Relaxed structures: Fm-3m NaCl(100) on Pna21 ZnCl2(010)

5 cells of NaCl(100) on 2 of ZnCl2(010), with [01-3] along [101]; the film is strained by +2.6% and −2.4% in the plane and +0.2% along its normal. The learned potential PET-MAD placed the film on the substrate, for up to three pairs of terminations. DFT then relaxed up to 6 Å on each side of the interface, with the rest of the substrate held and the rest of the film rigid, and the same atoms of each slab alone.

The interface (75 Cl, 35 Na and 20 Zn atoms), relaxed in r2SCAN+rVV10:
130
Lattice="6.0558 6.3673 0 -6.0558 6.3673 0 0 0 50.4" pbc="T T F"
Cl 0.786 3.21 6.522
Cl 0.786 9.578 6.522
Cl -2.35 5.823 7.045
Cl 3.706 5.823 7.045
Zn -3.478 3.917 7.362
Zn 2.578 3.917 7.362
Cl -2.231 2.721 8.83
Cl -2.231 9.088 8.83
Cl -5.292 6.768 8.905
Cl 0.764 6.768 8.905
Zn -3.014 6.984 8.899
Zn 3.042 6.984 8.899
Cl 0.75 3.685 10.848
Zn 0.004 5.832 10.825
Cl -2.27 5.943 10.791
Cl 3.786 5.943 10.791
Cl 0.75 10.053 10.848
Zn 0.004 12.199 10.825
Zn -0.012 2.644 12.722
Cl -2.284 2.719 12.708
Cl -5.302 6.878 12.701
Cl 0.754 6.878 12.701
Zn -0.012 9.012 12.722
Cl -2.285 9.087 12.708
Cl 0.743 3.648 14.614
Zn -3.039 3.723 14.601
Zn 3.016 3.723 14.601
Cl -2.274 5.857 14.621
Cl 3.781 5.857 14.621
Cl 0.743 10.015 14.614
Cl -2.274 2.673 16.467
Cl -5.312 6.832 16.474
Cl 0.743 6.832 16.474
Zn -3.039 6.907 16.487
Zn 3.016 6.907 16.487
Cl -2.274 9.041 16.467
Cl 0.754 3.694 18.386
Zn -0.012 5.828 18.366
Cl -2.285 5.903 18.379
Cl 3.771 5.903 18.379
Cl 0.754 10.061 18.386
Zn -0.012 12.195 18.366
Cl -2.16 2.693 20.222
Cl -5.19 6.893 20.186
Cl 0.736 6.882 20.228
Zn -0.104 9.007 20.233
Zn 0.145 2.67 20.307
Cl -2.335 8.984 20.49
Cl 4.083 5.74 21.673
Zn -3.051 3.603 22.066
Cl 0.752 9.872 22.182
Cl 0.802 3.628 22.259
Cl -2.401 5.759 22.309
Zn 3.086 3.822 22.466
Zn 4.245 6.783 23.668
Cl -2.325 2.606 23.985
Zn -3.328 6.671 24.149
Cl -2.23 8.676 24.107
Cl -5.626 6.778 24.335
Cl 2.717 5.462 24.61
Cl -2.922 5.715 26.202
Na -0.518 4.245 26.963
Na 1.75 9.204 27.008
Na -5.512 6.89 27.137
Na -1.751 8.311 27.057
Cl 1.814 2.961 27.205
Na 3.032 5.537 27.25
Cl 0.513 6.807 27.166
Cl 4.207 8.14 27.231
Cl -0.493 10.712 27.173
Na 1.789 3.031 29.919
Cl -0.649 4.322 29.873
Cl -5.423 6.824 29.916
Na 0.596 6.855 29.895
Cl -1.846 8.098 29.893
Na 4.243 8.127 29.932
Cl 1.829 9.43 29.883
Na -0.606 10.654 29.908
Na -3.026 5.578 30.016
Cl 3.023 5.57 29.966
Cl 1.807 3.031 32.701
Na -0.615 4.304 32.701
Cl -3.038 5.578 32.701
Na 3.018 5.578 32.701
Na -5.46 6.851 32.701
Cl 0.596 6.851 32.701
Na -1.826 8.125 32.701
Cl 4.229 8.125 32.701
Na 1.807 9.398 32.701
Cl -0.615 10.672 32.701
Na 1.807 3.031 35.483
Cl -0.615 4.304 35.483
Na -3.038 5.578 35.483
Cl 3.018 5.578 35.483
Cl -5.46 6.851 35.483
Na 0.596 6.851 35.483
Cl -1.826 8.125 35.483
Na 4.229 8.125 35.483
Cl 1.807 9.398 35.483
Na -0.615 10.672 35.483
Cl 1.807 3.031 38.264
Na -0.615 4.304 38.264
Cl -3.038 5.578 38.264
Na 3.018 5.578 38.264
Na -5.46 6.851 38.264
Cl 0.596 6.851 38.264
Na -1.826 8.125 38.264
Cl 4.229 8.125 38.264
Na 1.807 9.398 38.264
Cl -0.615 10.672 38.264
Cl -0.618 4.306 41.032
Cl 3.015 5.579 41.032
Cl -5.463 6.853 41.032
Cl -1.829 8.126 41.032
Cl 1.804 9.399 41.032
Na 1.798 3.037 41.063
Na -3.047 5.584 41.063
Na 0.587 6.857 41.063
Na 4.22 8.13 41.063
Na -0.625 10.678 41.063
Na -0.617 4.305 43.771
Na 3.017 5.579 43.771
Na -5.461 6.852 43.771
Na -1.828 8.126 43.771
Na 1.806 9.399 43.771
Cl 1.806 3.03 43.878
Cl -3.039 5.577 43.878
Cl 0.595 6.851 43.878
Cl 4.228 8.124 43.878
Cl -0.617 10.671 43.878

The strained slab of Fm-3m NaCl(100) alone (35 Cl and 35 Na atoms), relaxed in r2SCAN+rVV10:
70
Lattice="6.0558 6.3673 0 -6.0558 6.3673 0 0 0 30.24" pbc="T T F"
Cl 1.812 3.029 6.728
Cl -3.032 5.574 6.734
Cl 0.603 6.849 6.728
Cl 4.236 8.12 6.729
Cl -0.611 10.665 6.728
Na -0.611 4.303 6.835
Na 3.025 5.574 6.841
Na -5.451 6.848 6.836
Na -1.817 8.129 6.838
Na 1.814 9.391 6.836
Na 1.81 3.027 9.534
Na -3.033 5.574 9.537
Na 0.599 6.848 9.531
Na 4.234 8.123 9.533
Na -0.61 10.668 9.533
Cl -0.613 4.302 9.567
Cl 3.021 5.574 9.569
Cl -5.458 6.848 9.568
Cl -1.824 8.122 9.568
Cl 1.81 9.395 9.567
Cl 1.807 3.031 12.336
Na -0.615 4.304 12.336
Cl -3.038 5.578 12.336
Na 3.018 5.578 12.336
Na -5.46 6.851 12.336
Cl 0.596 6.851 12.336
Na -1.826 8.125 12.336
Cl 4.229 8.125 12.336
Na 1.807 9.398 12.336
Cl -0.615 10.672 12.336
Na 1.807 3.031 15.117
Cl -0.615 4.304 15.117
Na -3.038 5.578 15.117
Cl 3.018 5.578 15.117
Cl -5.46 6.851 15.117
Na 0.596 6.851 15.117
Cl -1.826 8.125 15.117
Na 4.229 8.125 15.117
Cl 1.807 9.398 15.117
Na -0.615 10.672 15.117
Cl 1.807 3.031 17.899
Na -0.615 4.304 17.899
Cl -3.038 5.578 17.899
Na 3.018 5.578 17.899
Na -5.46 6.851 17.899
Cl 0.596 6.851 17.899
Na -1.826 8.125 17.899
Cl 4.229 8.125 17.899
Na 1.807 9.398 17.899
Cl -0.615 10.672 17.899
Na 1.798 3.037 20.698
Cl -0.618 4.306 20.667
Na -3.047 5.584 20.698
Cl 3.015 5.579 20.667
Cl -5.463 6.853 20.667
Na 0.587 6.857 20.698
Cl -1.829 8.126 20.667
Na 4.22 8.13 20.698
Cl 1.804 9.399 20.667
Na -0.625 10.678 20.698
Na -0.617 4.305 23.405
Na 3.017 5.579 23.405
Na -5.461 6.852 23.405
Na -1.828 8.126 23.405
Na 1.806 9.399 23.405
Cl 1.806 3.03 23.512
Cl -3.039 5.577 23.512
Cl 0.595 6.851 23.512
Cl 4.228 8.124 23.512
Cl -0.617 10.671 23.512

The interface (75 Cl, 35 Na and 20 Zn atoms), relaxed in r2SCAN+rVV10:
130
Lattice="6.0558 6.3673 0 -6.0558 6.3673 0 0 0 50.4" pbc="T T F"
Cl -2.131 2.832 6.737
Cl -2.131 9.199 6.737
Cl -5.19 6.831 6.977
Cl 0.866 6.831 6.977
Zn -3.108 7.508 7.505
Zn 2.947 7.508 7.505
Zn 0.008 5.844 8.839
Cl -2.261 5.902 8.844
Cl 3.794 5.902 8.844
Zn 0.008 12.212 8.839
Cl 0.779 3.71 8.936
Cl 0.779 10.078 8.936
Cl -5.291 6.892 10.727
Cl 0.765 6.892 10.727
Cl -2.277 2.723 10.786
Zn 0.001 2.659 10.79
Zn 0.001 9.026 10.79
Cl -2.277 9.091 10.786
Cl 0.743 3.648 12.694
Zn -3.039 3.723 12.681
Zn 3.016 3.723 12.681
Cl -2.274 5.857 12.702
Cl 3.781 5.857 12.702
Cl 0.743 10.015 12.694
Cl -2.274 2.673 14.547
Cl -2.274 9.041 14.547
Cl -5.312 6.832 14.554
Cl 0.743 6.832 14.554
Zn -3.039 6.907 14.568
Zn 3.016 6.907 14.568
Zn -0.012 5.828 16.447
Zn -0.012 12.195 16.447
Cl 0.754 3.694 16.467
Cl -2.285 5.903 16.46
Cl 3.771 5.903 16.46
Cl 0.754 10.061 16.467
Zn -0.012 2.644 18.333
Cl -2.284 2.719 18.32
Cl -5.302 6.878 18.313
Cl 0.754 6.878 18.313
Zn -0.012 9.012 18.333
Cl -2.285 9.087 18.32
Cl 0.72 3.702 20.189
Zn 2.984 3.759 20.165
Cl 3.943 5.81 20.21
Zn -3.015 3.59 20.316
Cl 0.768 9.929 20.267
Cl -2.435 5.797 20.575
Cl -1.998 2.503 22.026
Cl 0.991 6.731 22.134
Zn 3.25 6.783 22.134
Cl -2.409 9.099 22.053
Zn -3.127 6.955 22.388
Cl -5.242 6.877 23.219
Cl 1.301 9.656 23.884
Cl 3.829 5.562 24.017
Zn 0.297 5.979 24.154
Cl 0.343 3.812 24.302
Cl -1.873 6.747 24.281
Zn -0.013 11.338 24.27
Cl 0.953 6.837 26.286
Na 2.302 9.46 26.505
Cl -0.171 10.957 26.656
Na -1.517 8.012 26.818
Na -0.257 4.12 26.91
Na 3.355 5.611 26.869
Cl -1.466 1.69 26.953
Na -4.961 7.065 27.013
Cl 2.331 3.086 27.074
Cl -2.679 5.503 27.15
Cl 2.139 9.355 29.624
Na -1.453 1.791 29.679
Na 2.234 3.029 29.747
Cl -0.189 4.329 29.711
Cl 3.409 5.599 29.68
Cl -1.371 8.133 29.651
Na -0.212 10.705 29.685
Na -2.658 5.544 29.768
Na 0.999 6.847 29.762
Cl -5.079 6.867 29.751
Cl -1.432 1.77 32.487
Cl 2.201 3.043 32.487
Na -0.221 4.317 32.487
Cl -2.644 5.59 32.487
Na 3.412 5.59 32.487
Na -5.066 6.864 32.487
Cl 0.99 6.864 32.487
Na -1.432 8.137 32.487
Na 2.201 9.411 32.487
Cl -0.221 10.684 32.487
Na -1.432 1.77 35.268
Na 2.201 3.043 35.268
Cl -0.221 4.317 35.268
Na -2.644 5.59 35.268
Cl 3.412 5.59 35.268
Cl -5.066 6.864 35.268
Na 0.99 6.864 35.268
Cl -1.432 8.137 35.268
Cl 2.201 9.411 35.268
Na -0.221 10.684 35.268
Cl -1.432 1.77 38.049
Cl 2.201 3.043 38.049
Na -0.221 4.317 38.049
Cl -2.644 5.59 38.049
Na 3.412 5.59 38.049
Na -5.066 6.864 38.049
Cl 0.99 6.864 38.049
Na -1.432 8.137 38.049
Na 2.201 9.411 38.049
Cl -0.221 10.684 38.049
Na -1.442 1.776 40.849
Na 2.192 3.049 40.849
Cl -0.224 4.318 40.817
Na -2.653 5.596 40.849
Cl 3.409 5.592 40.817
Cl -5.069 6.865 40.817
Na 0.981 6.87 40.849
Cl -1.435 8.139 40.817
Cl 2.198 9.412 40.817
Na -0.231 10.69 40.849
Na -0.223 4.318 43.556
Na 3.411 5.591 43.556
Na -5.067 6.865 43.556
Na -1.434 8.138 43.556
Na 2.2 9.412 43.556
Cl -1.434 1.769 43.663
Cl 2.2 3.043 43.663
Cl -2.645 5.59 43.663
Cl 0.989 6.863 43.663
Cl -0.223 10.684 43.663
